Relaxed structures from a DFT study of F on O's site in amorphous InGaZnO4 of low density (5.53 g/cm³)

They can include metastable forms and reference structures, such as a clean host or a free molecule. Learned potentials proposed many of the starting structures, and made any amorphous part.

A periodic cell (1 F, 24 Ga, 24 In, 95 O and 24 Zn atoms, charge +1), relaxed in r2SCAN:
168
Lattice="13.1425 0 0 0 13.1425 0 0 0 13.1425" pbc="T T T"
Zn 5.266 4.349 0.019
O 3.698 0.076 0.093
Zn 9.976 7.198 0.247
Zn 7.502 2.111 0.283
O 5.406 10.768 0.283
O 11.288 1.08 0.393
O 11.857 7.422 0.394
O 3.514 5.112 0.566
O 11.242 4.285 0.8
Ga 6.611 12.111 0.885
Ga 8.362 9.659 0.977
In 11.78 9.834 1.123
Zn 2.335 3.596 1.25
In 12.79 5.638 1.244
O 6.96 8.411 1.168
O 6.149 5.459 1.328
O 4.061 7.857 1.308
Ga 2.19 8.367 1.276
O 2.847 10.147 1.297
O 0.917 13.029 1.289
Ga 5.268 9.289 1.437
O 8.05 11.297 1.553
Ga 12.304 0.337 1.697
O 9.954 8.969 1.656
In 9.404 4.165 1.832
Zn 3.943 0.652 1.911
Ga 4.486 6.14 1.896
O 8.966 6.28 1.959
O 8.1 2.426 2.116
Ga 7.153 6.809 2.138
O 11.745 11.726 2.131
O 3.68 2.503 2.2
O 0.406 9.403 2.204
O 5.902 0.05 2.269
In 1.605 11.371 2.37
O 0.952 4.277 2.482
O 1.52 7.026 2.568
O 11.972 6.729 3.038
O 12.257 1.596 3.071
O 5.569 9.94 3.124
O 3.695 5.213 3.348
In 10.124 7.753 3.287
O 3.336 12.502 3.345
O 5.692 6.94 3.422
Ga 0.189 7.998 3.449
In 6.957 1.56 3.552
O 10.223 4 3.741
F 8.059 8.005 3.708
Ga 3.954 3.367 3.753
Ga 1.62 5.403 3.888
In 5.297 11.81 3.877
In 10.485 1.959 4.145
In 0.248 2.875 4.246
O 11.099 9.489 4.197
O 0.781 11.779 4.194
In 11.891 11.397 4.253
O 5.604 2.992 4.435
Zn 11.419 5.344 4.506
Zn 6.136 8.697 4.494
O 2.359 3.426 4.747
Ga 4.205 6.485 4.76
O 0.056 4.842 4.923
O 10.849 13.069 4.892
O 6.159 0.242 4.974
O 8.62 1.556 4.999
O 2.4 6.433 5.197
O 10.311 6.886 5.249
O 0.25 8.237 5.25
In 2.3 12.918 5.152
O 4.508 8.175 5.526
O 0.937 1.296 5.775
O 11.677 2.467 5.848
Zn 8.497 6.651 5.778
O 5.329 10.827 5.761
O 8.009 11.433 5.94
Zn 9.143 12.896 5.851
O 3.633 1.331 5.995
Zn 6.149 4.169 5.967
In 11.502 8.594 6.017
O 4.989 5.586 6.16
O 7.294 8.096 6.187
Ga 5.436 1.352 6.263
O 8.011 4.89 6.339
Ga 2.301 2.525 6.394
Zn 8.458 2.846 6.414
Zn 1.506 7.418 6.545
In 12.125 0.472 6.647
In 3.711 9.803 6.564
O 12.332 11.412 6.616
O 2.649 11.577 6.616
Zn 8.119 9.723 6.887
Ga 6.46 11.769 6.876
O 6.571 2.582 7.005
In 5.682 7.212 7.248
O 9.952 9.393 7.303
Zn 0.953 10.902 7.353
O 1.927 9.143 7.51
O 5.585 0.051 7.641
Zn 11.627 3.308 7.579
O 10.104 13.034 7.624
O 11.97 8.004 7.949
O 9.573 3.162 7.986
O 2.187 3.298 7.972
Zn 10.836 11.2 8
O 4.65 8.718 8.232
O 6.999 10.658 8.296
O 1.471 6.707 8.409
O 12.179 1.466 8.535
In 8.234 4.95 8.457
O 12.435 4.66 8.582
Zn 1.254 4.814 8.737
Ga 10.262 8.102 8.667
O 6.616 6.25 8.802
O 9.848 6.276 8.788
O 1.109 11.852 9.033
In 9.674 1.359 9.079
Ga 0.099 7.645 9.18
Ga 5.921 0.85 9.261
O 5.027 2.503 9.525
In 2.792 8.649 9.463
Zn 3.072 2.74 9.639
O 7.684 0.766 9.682
In 5.733 9.899 9.667
O 11.41 10.654 9.714
Ga 11.302 5.454 9.76
In 2.936 12.314 9.895
Ga 0.082 1.213 10.021
O 9.402 8.845 10.057
O 3.822 10.403 10.151
O 1.978 1.177 10.259
O 7.703 4.013 10.264
O 0.836 8.946 10.27
Zn 5.5 6.689 10.388
O 4.847 13.041 10.436
O 2.182 4.332 10.518
O 12.179 6.9 10.487
O 3.646 7.197 10.602
Ga 5.959 3.568 10.674
In 0.147 10.968 10.696
O 6.46 8.38 10.85
O 10.439 4.408 10.95
O 9.983 1.379 11.108
O 12.724 2.702 11.079
Ga 10.289 10.186 11.171
Zn 8.329 0.013 11.349
O 5.204 5.068 11.343
Ga 8.184 8.097 11.251
O 12.857 13.035 11.31
Ga 8.759 4.739 11.598
O 9.622 11.805 11.702
Ga 0.994 3.614 11.757
O 2.012 11.64 11.766
In 2.653 6.07 11.991
Zn 12.988 7.939 12.023
Zn 11.037 13.042 12.014
Zn 5.102 0.823 12.144
O 8.68 6.51 12.057
O 11.963 9.967 12.205
O 5.861 2.654 12.371
In 11 2.857 12.366
In 1.632 0.454 12.54
O 9.038 9.214 12.45
O 0.781 5.18 12.679
O 6.999 0.275 12.761
O 1.635 7.798 12.795
O 1.791 2.47 12.938
Zn 3.563 11.177 12.856
O 8.79 3.538 12.982

A periodic cell (1 F, 24 Ga, 24 In, 95 O and 24 Zn atoms, charge +1), relaxed in HSE06:
168
Lattice="13.1425 0 0 0 13.1425 0 0 0 13.1425" pbc="T T T"
O 3.685 0.079 0.118
Zn 9.962 7.181 0.223
Zn 7.487 2.118 0.286
O 11.834 7.296 0.348
O 5.402 10.772 0.321
O 11.297 1.086 0.378
O 3.533 5.138 0.55
O 11.234 4.206 0.809
Ga 6.611 12.115 0.908
Ga 8.39 9.66 0.972
In 11.727 10.004 1.142
Zn 2.332 3.624 1.224
In 12.743 5.584 1.2
O 7.005 8.409 1.181
O 6.168 5.459 1.319
O 4.128 7.869 1.277
Ga 2.273 8.336 1.26
O 2.788 10.134 1.333
O 0.867 12.983 1.279
Ga 5.333 9.285 1.452
O 8.063 11.296 1.528
Ga 12.288 0.386 1.719
O 9.99 8.999 1.654
In 9.399 4.145 1.823
Zn 3.938 0.661 1.936
Ga 4.518 6.147 1.891
O 8.99 6.269 1.937
O 8.07 2.445 2.117
Ga 7.182 6.795 2.129
O 3.65 2.513 2.197
O 11.636 11.825 2.18
O 5.899 0.048 2.286
O 0.259 9.514 2.268
O 0.963 4.365 2.447
In 1.568 11.363 2.399
O 1.606 7.169 2.631
O 12.004 6.755 3.019
O 12.265 1.65 3.082
O 5.609 9.961 3.13
O 3.695 5.24 3.338
In 10.167 7.779 3.268
O 5.711 6.94 3.399
Ga 0.189 8.055 3.429
O 3.324 12.492 3.358
In 6.957 1.574 3.562
Ga 3.946 3.391 3.73
O 10.219 3.997 3.727
F 8.098 7.949 3.707
Ga 1.604 5.45 3.867
In 5.284 11.817 3.892
In 10.504 1.98 4.182
O 0.741 11.836 4.19
In 0.261 2.885 4.28
O 11.017 9.535 4.263
In 11.871 11.406 4.274
O 5.602 3.019 4.388
Zn 11.421 5.353 4.465
Zn 6.141 8.68 4.476
O 2.361 3.414 4.734
Ga 4.184 6.493 4.759
O 0.055 4.849 4.89
O 10.865 13.092 4.918
O 6.154 0.257 4.963
O 8.63 1.569 4.993
O 2.389 6.412 5.214
O 10.318 6.888 5.219
O 0.218 8.251 5.24
In 2.288 12.923 5.151
O 4.501 8.184 5.495
Zn 8.499 6.645 5.736
O 0.95 1.308 5.776
O 5.311 10.845 5.77
O 11.699 2.478 5.864
Zn 6.146 4.172 5.929
Zn 9.152 12.905 5.862
O 3.638 1.316 6.002
In 11.48 8.571 6.02
O 8.008 11.449 5.959
O 5.002 5.603 6.137
O 7.298 8.095 6.168
Ga 5.436 1.331 6.275
O 8.009 4.896 6.346
Ga 2.322 2.524 6.384
Zn 8.442 2.85 6.42
Zn 1.478 7.424 6.537
In 3.712 9.79 6.556
O 12.343 11.448 6.642
O 2.635 11.543 6.558
In 12.134 0.48 6.655
Zn 8.134 9.724 6.874
Ga 6.458 11.749 6.889
O 6.551 2.59 6.973
In 5.699 7.208 7.222
O 9.955 9.382 7.321
Zn 0.967 10.904 7.363
O 1.941 9.134 7.506
O 5.608 0.044 7.65
Zn 11.621 3.276 7.628
O 10.104 13.042 7.648
O 9.558 3.139 7.997
O 2.217 3.311 7.953
O 11.97 8.008 7.951
Zn 10.859 11.205 8.019
O 4.648 8.68 8.207
O 6.984 10.627 8.293
O 1.453 6.71 8.409
O 12.226 1.45 8.526
In 8.234 4.966 8.452
O 12.434 4.652 8.601
Zn 1.259 4.811 8.729
Ga 10.271 8.096 8.678
O 6.62 6.259 8.78
O 9.851 6.271 8.792
In 9.618 1.345 9.083
O 1.137 11.828 9.055
Ga 0.093 7.649 9.188
Ga 5.909 0.821 9.282
In 2.787 8.63 9.444
O 5.038 2.479 9.528
Zn 3.075 2.729 9.621
In 5.719 9.856 9.639
O 7.668 0.731 9.708
O 11.426 10.644 9.737
Ga 11.306 5.456 9.769
In 2.938 12.295 9.936
Ga 0.097 1.192 10.024
O 9.413 8.839 10.068
O 3.821 10.387 10.076
O 7.709 4.011 10.242
O 1.985 1.164 10.266
O 0.845 8.94 10.276
Zn 5.488 6.683 10.366
O 2.183 4.313 10.517
O 12.169 6.911 10.483
O 4.833 13.031 10.455
O 3.626 7.185 10.594
Ga 5.972 3.55 10.662
In 0.162 10.952 10.701
O 6.463 8.378 10.839
O 10.447 4.408 10.959
O 9.981 1.36 11.092
O 12.725 2.675 11.081
Ga 8.183 8.091 11.243
Ga 10.302 10.17 11.18
O 5.224 5.055 11.31
O 12.872 13.012 11.307
Zn 8.33 13.124 11.376
Ga 8.759 4.725 11.586
Ga 1.001 3.582 11.745
O 9.639 11.783 11.721
O 2.024 11.631 11.787
In 2.637 6.057 11.978
O 8.66 6.495 12.026
Zn 11.05 13.041 12.004
Zn 12.975 7.936 12.059
Zn 5.094 0.818 12.162
O 11.967 9.96 12.24
In 10.994 2.838 12.346
O 5.857 2.655 12.363
O 9.052 9.182 12.455
In 1.621 0.437 12.56
O 0.798 5.141 12.675
O 6.993 0.269 12.777
O 1.638 7.768 12.814
O 1.771 2.446 12.948
Zn 3.547 11.187 12.936
O 8.784 3.534 12.971
Zn 5.28 4.377 13.131

A periodic cell (1 F, 24 Ga, 24 In, 95 O and 24 Zn atoms, charge -1), relaxed in r2SCAN:
168
Lattice="13.1425 0 0 0 13.1425 0 0 0 13.1425" pbc="T T T"
Zn 5.154 4.35 0.01
O 3.741 0.136 0.103
O 5.521 10.777 0.204
Zn 7.486 2.121 0.287
O 11.24 1.053 0.408
O 3.408 5.178 0.535
Zn 9.904 7.17 0.483
O 11.801 7.419 0.558
O 11.227 4.23 0.826
O 4.226 7.922 0.828
Ga 8.41 9.611 0.914
Ga 6.664 12.116 0.895
Ga 2.441 8.53 1.14
O 7.072 8.344 1.233
O 2.841 10.329 1.191
Zn 2.331 3.635 1.287
O 5.995 5.409 1.338
In 12.741 5.574 1.258
Ga 5.423 9.248 1.335
In 11.703 9.742 1.266
O 0.9 13.068 1.275
O 8.058 11.227 1.607
Ga 12.27 0.315 1.698
O 8.85 6.155 1.707
Ga 4.385 6.285 1.821
Zn 3.967 0.725 1.921
In 9.357 4.156 1.854
O 9.87 9.027 1.902
O 8.077 2.412 2.122
O 3.729 2.576 2.18
Ga 7.114 6.604 2.194
O 11.723 11.741 2.182
O 5.931 0.063 2.256
O 0.331 9.557 2.326
In 1.575 11.412 2.364
O 0.938 4.199 2.543
O 2.333 7.751 2.805
O 5.469 9.998 3.011
O 12.23 1.539 3.095
O 12.927 6.505 3.193
O 5.501 7.176 3.214
O 3.651 5.278 3.28
O 3.328 12.598 3.351
Ga 0.67 8.142 3.49
In 6.938 1.585 3.578
Ga 3.932 3.492 3.73
O 10.289 3.973 3.703
In 8.849 9.536 3.804
In 5.255 11.835 3.831
F 7.568 5.698 3.876
Ga 1.214 5.367 4.033
In 10.466 1.966 4.196
O 0.851 11.858 4.227
In 0.26 2.734 4.269
In 11.986 11.494 4.322
Zn 6.061 8.731 4.388
O 5.536 2.957 4.452
Zn 11.382 5.391 4.496
O 10.814 9.857 4.47
Ga 3.972 6.581 4.626
O 2.352 3.396 4.756
O 10.835 13.104 4.932
O 6.118 0.244 4.979
O 8.582 1.57 5.039
O 13.029 4.588 5.116
O 2.178 6.402 5.198
O 0.256 8.485 5.249
In 2.35 12.961 5.21
O 10.382 6.801 5.277
Zn 8.515 6.506 5.422
O 4.403 8.206 5.446
O 5.334 10.822 5.697
O 0.938 1.309 5.842
Zn 6.179 4.26 5.834
O 8.034 11.417 5.842
O 11.596 2.399 5.943
In 11.42 8.483 5.879
Zn 9.161 12.903 5.899
O 4.889 5.609 5.955
O 7.281 8.006 5.994
O 3.616 1.331 6.143
Ga 5.43 1.406 6.259
Ga 2.302 2.574 6.424
O 8.002 4.879 6.397
Zn 8.416 2.868 6.463
Zn 1.409 7.513 6.559
In 3.727 9.821 6.559
In 12.101 0.488 6.739
O 12.383 11.507 6.681
O 2.703 11.616 6.676
Zn 8.08 9.635 6.779
Ga 6.482 11.784 6.785
O 6.513 2.665 6.995
In 5.676 7.146 7.091
O 9.916 9.39 7.28
Zn 0.976 10.946 7.38
O 1.935 9.19 7.505
O 5.666 0.066 7.618
Zn 11.601 3.382 7.573
O 10.084 12.99 7.677
O 11.969 8.041 7.912
O 9.565 3.175 8.021
O 2.184 3.367 7.994
Zn 10.857 11.135 7.996
O 4.666 8.635 8.159
O 6.995 10.603 8.169
O 1.432 6.77 8.427
In 8.212 5.003 8.461
O 12.141 1.479 8.618
O 12.414 4.694 8.625
Ga 10.247 8.109 8.614
Zn 1.227 4.87 8.749
O 6.535 6.247 8.742
O 9.834 6.301 8.855
In 9.709 1.374 9.088
O 1.102 11.91 9.059
Ga 5.943 0.863 9.247
Ga 0.053 7.718 9.206
In 2.798 8.641 9.412
O 5.023 2.505 9.537
In 5.769 9.82 9.568
O 7.699 0.786 9.7
Zn 3.067 2.786 9.65
Ga 11.288 5.491 9.816
O 11.46 10.678 9.751
In 2.966 12.336 9.848
O 9.437 8.881 10.037
O 3.862 10.421 9.974
Ga 0.086 1.198 10.061
O 1.986 1.208 10.27
O 7.697 4.036 10.262
O 0.869 8.985 10.27
Zn 5.486 6.692 10.363
O 4.868 13.053 10.425
O 2.15 4.375 10.532
O 12.169 6.951 10.532
O 3.637 7.239 10.613
Ga 5.962 3.583 10.675
In 0.198 10.973 10.743
O 6.524 8.37 10.815
O 10.454 4.373 10.956
O 10.007 1.328 11.115
O 12.733 2.672 11.14
Ga 8.257 8.059 11.218
Ga 10.354 10.16 11.196
Zn 8.366 0.003 11.345
O 5.169 5.069 11.322
O 12.883 13.021 11.366
Ga 8.772 4.722 11.609
O 2.105 11.684 11.731
O 9.621 11.755 11.748
Ga 0.987 3.63 11.78
In 2.586 6.137 11.982
O 8.734 6.489 11.993
Zn 11.047 12.998 12.035
Zn 5.141 0.837 12.123
Zn 12.889 7.958 12.135
O 11.991 9.931 12.289
O 5.85 2.668 12.372
In 10.98 2.826 12.386
In 1.671 0.48 12.546
O 9.151 9.123 12.465
O 0.703 5.205 12.667
O 7.04 0.274 12.765
Zn 3.676 11.273 12.837
O 1.548 7.802 12.877
O 1.826 2.505 12.95
O 8.81 3.478 12.957

A periodic cell (1 F, 24 Ga, 24 In, 95 O and 24 Zn atoms, charge -1), relaxed in HSE06:
168
Lattice="13.1425 0 0 0 13.1425 0 0 0 13.1425" pbc="T T T"
Zn 5.183 4.369 0.006
O 3.736 0.147 0.121
Zn 7.474 2.129 0.292
O 5.504 10.781 0.257
O 11.252 1.077 0.386
Zn 9.957 7.22 0.406
O 11.853 7.425 0.515
O 3.474 5.216 0.588
O 11.235 4.215 0.825
Ga 8.468 9.683 0.849
O 4.251 7.933 0.911
Ga 6.649 12.127 0.908
O 7.163 8.389 1.069
In 12.716 5.589 1.223
Ga 2.472 8.493 1.182
In 11.707 9.854 1.22
O 2.775 10.31 1.23
Zn 2.348 3.687 1.277
O 6.103 5.418 1.279
O 0.876 13.069 1.256
Ga 5.515 9.217 1.37
O 8.101 11.284 1.535
Ga 12.263 0.361 1.697
O 8.963 6.173 1.66
In 9.351 4.151 1.839
O 9.918 9.084 1.845
Zn 3.978 0.749 1.937
Ga 4.54 6.296 1.876
O 8.034 2.438 2.123
Ga 7.245 6.639 2.093
O 3.722 2.606 2.193
O 11.663 11.807 2.164
O 5.926 0.074 2.27
O 0.231 9.652 2.398
In 1.555 11.442 2.37
O 0.959 4.272 2.543
O 2.195 7.724 2.823
O 5.756 7.277 3.049
O 5.551 10.024 3.019
O 12.234 1.578 3.099
O 12.801 6.541 3.173
O 3.844 5.337 3.367
O 3.325 12.6 3.356
Ga 0.549 8.188 3.466
In 6.938 1.599 3.594
Ga 3.937 3.506 3.739
O 10.239 3.936 3.686
F 7.667 5.635 3.803
In 8.905 9.444 3.757
In 5.245 11.831 3.841
Ga 1.029 5.45 4.008
In 10.482 1.97 4.235
In 0.308 2.74 4.242
O 0.793 11.96 4.18
In 11.958 11.51 4.286
Zn 6.053 8.684 4.377
O 5.52 2.943 4.485
Zn 11.27 5.366 4.488
O 10.828 9.863 4.481
O 2.369 3.366 4.759
Ga 3.809 6.46 4.836
O 10.827 13.106 4.931
O 6.106 0.238 4.964
O 8.579 1.576 5.039
O 12.934 4.553 5.062
O 0.198 8.453 5.25
In 2.322 12.97 5.191
O 2.037 6.309 5.265
O 10.331 6.791 5.312
Zn 8.454 6.466 5.394
O 4.364 8.127 5.38
O 5.311 10.789 5.7
O 0.932 1.327 5.83
Zn 6.102 4.207 5.924
In 11.376 8.467 5.88
O 8.009 11.425 5.868
Zn 9.149 12.899 5.894
O 11.569 2.381 5.984
O 7.251 7.988 5.994
O 4.817 5.567 6.122
O 3.596 1.287 6.176
Ga 5.41 1.351 6.264
Ga 2.305 2.558 6.428
O 7.93 4.865 6.43
Zn 8.381 2.856 6.48
In 3.709 9.756 6.511
O 2.663 11.524 6.531
Zn 1.307 7.511 6.594
In 12.091 0.488 6.741
Zn 8.087 9.627 6.743
O 12.394 11.533 6.688
Ga 6.455 11.731 6.806
O 6.487 2.599 7.022
In 5.707 7.131 7.124
O 9.916 9.374 7.272
Zn 0.989 10.94 7.369
O 1.94 9.162 7.504
O 5.651 0.021 7.627
Zn 11.587 3.349 7.624
O 10.082 12.993 7.68
O 11.969 8.037 7.912
O 9.536 3.159 8.039
O 2.194 3.365 7.989
Zn 10.872 11.136 7.985
O 4.651 8.607 8.123
O 6.979 10.55 8.166
In 8.224 5.006 8.478
O 1.408 6.767 8.452
O 12.161 1.466 8.623
O 12.414 4.681 8.644
Ga 10.246 8.098 8.606
Zn 1.231 4.861 8.767
O 6.573 6.27 8.769
O 9.846 6.291 8.847
In 9.678 1.354 9.086
O 1.175 11.87 9.059
Ga 5.939 0.855 9.237
Ga 0.038 7.723 9.224
In 2.79 8.625 9.407
O 5.031 2.495 9.547
In 5.75 9.78 9.546
Zn 3.069 2.782 9.648
O 7.691 0.762 9.696
O 11.496 10.664 9.731
Ga 11.295 5.494 9.824
O 3.863 10.396 9.938
In 2.989 12.317 9.9
O 9.438 8.89 10.009
Ga 0.092 1.221 10.074
O 1.987 1.207 10.288
O 7.691 4.054 10.273
O 0.871 8.983 10.279
Zn 5.496 6.694 10.383
O 4.868 13.057 10.426
O 2.162 4.372 10.547
O 12.167 6.952 10.544
O 3.636 7.236 10.612
Ga 5.963 3.578 10.679
In 0.221 10.987 10.726
O 6.536 8.385 10.814
O 10.456 4.385 10.965
O 10.003 1.337 11.099
O 12.744 2.688 11.156
Ga 8.269 8.082 11.207
Ga 10.382 10.167 11.161
O 5.157 5.06 11.31
O 12.896 13.021 11.346
Zn 8.36 13.137 11.356
Ga 8.775 4.732 11.614
O 9.646 11.758 11.705
Ga 1.008 3.629 11.794
O 2.116 11.69 11.756
In 2.635 6.136 12.018
O 8.745 6.504 11.956
Zn 11.057 13.018 12.018
Zn 5.14 0.833 12.129
Zn 12.953 7.992 12.132
O 12.025 9.973 12.275
O 5.848 2.672 12.369
In 10.977 2.834 12.375
O 9.23 9.126 12.427
In 1.678 0.488 12.552
O 0.773 5.192 12.712
O 7.03 0.277 12.766
O 1.61 7.807 12.878
Zn 3.659 11.27 12.922
O 1.828 2.505 12.972
O 8.813 3.485 12.955

A periodic cell (24 Ga, 24 In, 96 O and 24 Zn atoms), relaxed in r2SCAN:
168
Lattice="13.1425 0 0 0 13.1425 0 0 0 13.1425" pbc="T T T"
O 3.779 0.116 0.111
O 5.554 10.723 0.128
Zn 7.369 2.094 0.292
Zn 10.156 6.526 0.303
O 11.303 1.081 0.43
O 11.846 7.41 0.509
O 11.085 4.512 0.707
O 3.495 5.14 0.684
Ga 6.679 12.077 0.79
Ga 8.568 9.497 0.889
O 7.159 8.319 0.952
O 4.351 7.803 1.098
O 6.155 5.36 1.186
In 11.789 9.561 1.182
In 12.83 5.596 1.273
Ga 2.562 8.429 1.296
Ga 5.523 9.226 1.257
O 2.993 10.236 1.264
O 0.862 12.93 1.258
Zn 2.339 3.623 1.382
O 8.088 11.158 1.464
Ga 12.277 0.28 1.748
Ga 7.294 6.653 1.825
Zn 4.072 0.744 1.925
In 9.248 3.996 1.852
O 9.003 6.085 1.859
Ga 4.647 6.142 2.012
O 7.652 2.62 2.115
O 9.952 9.408 2.061
O 5.957 13.067 2.193
O 3.675 2.545 2.315
O 0.346 9.602 2.334
O 11.643 11.736 2.301
In 1.687 11.377 2.36
O 0.917 4.295 2.556
O 9.136 0.209 3.01
O 2.342 7.812 3.012
O 5.744 9.887 2.955
In 9.638 11.359 3.013
O 12.292 1.501 3.128
O 12.86 6.612 3.175
O 6.13 6.924 3.236
O 3.38 12.564 3.333
In 7.318 1.164 3.521
O 3.856 5.282 3.489
Ga 0.637 8.203 3.526
O 10.133 3.683 3.683
In 5.266 11.712 3.748
Ga 3.891 3.414 3.885
In 10.405 1.61 4.125
Ga 0.909 5.396 4.074
Zn 5.972 8.537 4.311
O 1.04 11.71 4.278
In 0.152 2.645 4.478
Zn 11.041 5.142 4.523
O 10.588 10.136 4.557
In 12.255 11.295 4.603
O 5.44 2.879 4.695
O 2.243 3.389 4.846
O 6.101 0.146 4.91
Ga 3.647 6.402 4.961
O 12.77 4.56 5.097
O 11.009 12.925 5.092
O 10.238 6.72 5.194
O 0.047 8.645 5.224
O 8.612 1.468 5.294
O 1.859 6.347 5.33
In 2.462 12.906 5.257
O 4.345 8.061 5.375
Zn 8.41 6.557 5.503
O 5.321 10.706 5.604
In 11.163 8.489 5.705
O 8.02 11.399 5.712
O 0.964 1.19 5.935
O 11.596 2.303 5.937
O 7.243 8.052 5.877
Zn 9.24 12.805 6.022
Ga 5.473 1.441 6.117
Zn 5.962 4.186 6.088
O 3.629 1.294 6.175
O 7.848 4.91 6.313
O 4.673 5.547 6.27
Ga 2.3 2.499 6.492
Zn 8.36 2.87 6.49
In 3.739 9.737 6.532
Zn 1.101 7.589 6.627
Ga 6.447 11.778 6.645
Zn 8.096 9.682 6.665
In 12.149 0.432 6.836
O 12.49 11.433 6.809
O 2.803 11.573 6.752
In 5.709 7.14 7.094
O 6.505 2.614 7.151
O 9.885 9.315 7.252
O 5.697 0.063 7.506
Zn 11.622 3.362 7.525
O 1.944 9.14 7.496
Zn 1.08 10.919 7.469
O 11.992 7.986 7.828
O 10.138 12.905 7.779
O 9.573 3.22 8.008
O 2.131 3.314 8.045
O 6.949 10.578 8.049
Zn 10.915 11.063 8.038
O 4.671 8.594 8.136
In 8.219 4.972 8.425
O 1.409 6.772 8.483
O 12.434 4.653 8.611
Ga 10.28 8.055 8.586
O 12.144 1.481 8.67
O 6.603 6.276 8.733
Zn 1.248 4.865 8.796
O 9.851 6.249 8.801
Ga 5.98 0.895 9.109
In 9.728 1.392 9.08
O 1.155 11.893 9.12
Ga 0 7.714 9.228
In 2.806 8.559 9.415
O 4.987 2.48 9.513
In 5.807 9.802 9.528
O 7.722 0.802 9.655
Zn 3.053 2.742 9.676
O 11.545 10.548 9.748
Ga 11.291 5.439 9.784
In 3.029 12.292 9.865
O 9.477 8.817 10.018
O 3.885 10.349 9.979
Ga 0.094 1.2 10.114
O 7.646 4.001 10.217
O 1.992 1.187 10.348
O 0.885 8.912 10.338
O 4.931 13.03 10.321
Zn 5.538 6.696 10.381
O 12.129 6.915 10.542
Ga 5.906 3.563 10.64
O 2.2 4.354 10.579
O 3.69 7.246 10.689
O 6.608 8.357 10.796
In 0.249 10.953 10.786
O 10.428 4.33 10.921
O 10.034 1.321 11.113
O 12.756 2.689 11.183
Ga 8.335 8.013 11.25
Ga 10.412 10.114 11.185
O 5.156 5.065 11.314
Zn 8.4 13.129 11.287
O 12.9 13.001 11.393
Ga 8.73 4.609 11.562
O 9.676 11.733 11.699
Ga 1.039 3.608 11.826
O 2.145 11.656 11.763
Zn 5.135 0.778 12.03
O 8.729 6.382 12.033
In 2.703 6.085 12.07
Zn 13.044 7.928 12.099
Zn 11.063 13.006 12.061
O 5.79 2.627 12.32
O 12.082 9.913 12.277
In 10.988 2.831 12.385
O 9.308 9.068 12.442
In 1.693 0.46 12.58
O 7.05 0.248 12.696
O 0.769 5.202 12.686
O 8.803 3.379 12.934
Zn 3.689 11.229 12.856
O 1.813 2.485 13.045
O 1.649 7.735 13.022
Zn 5.134 4.284 13.137
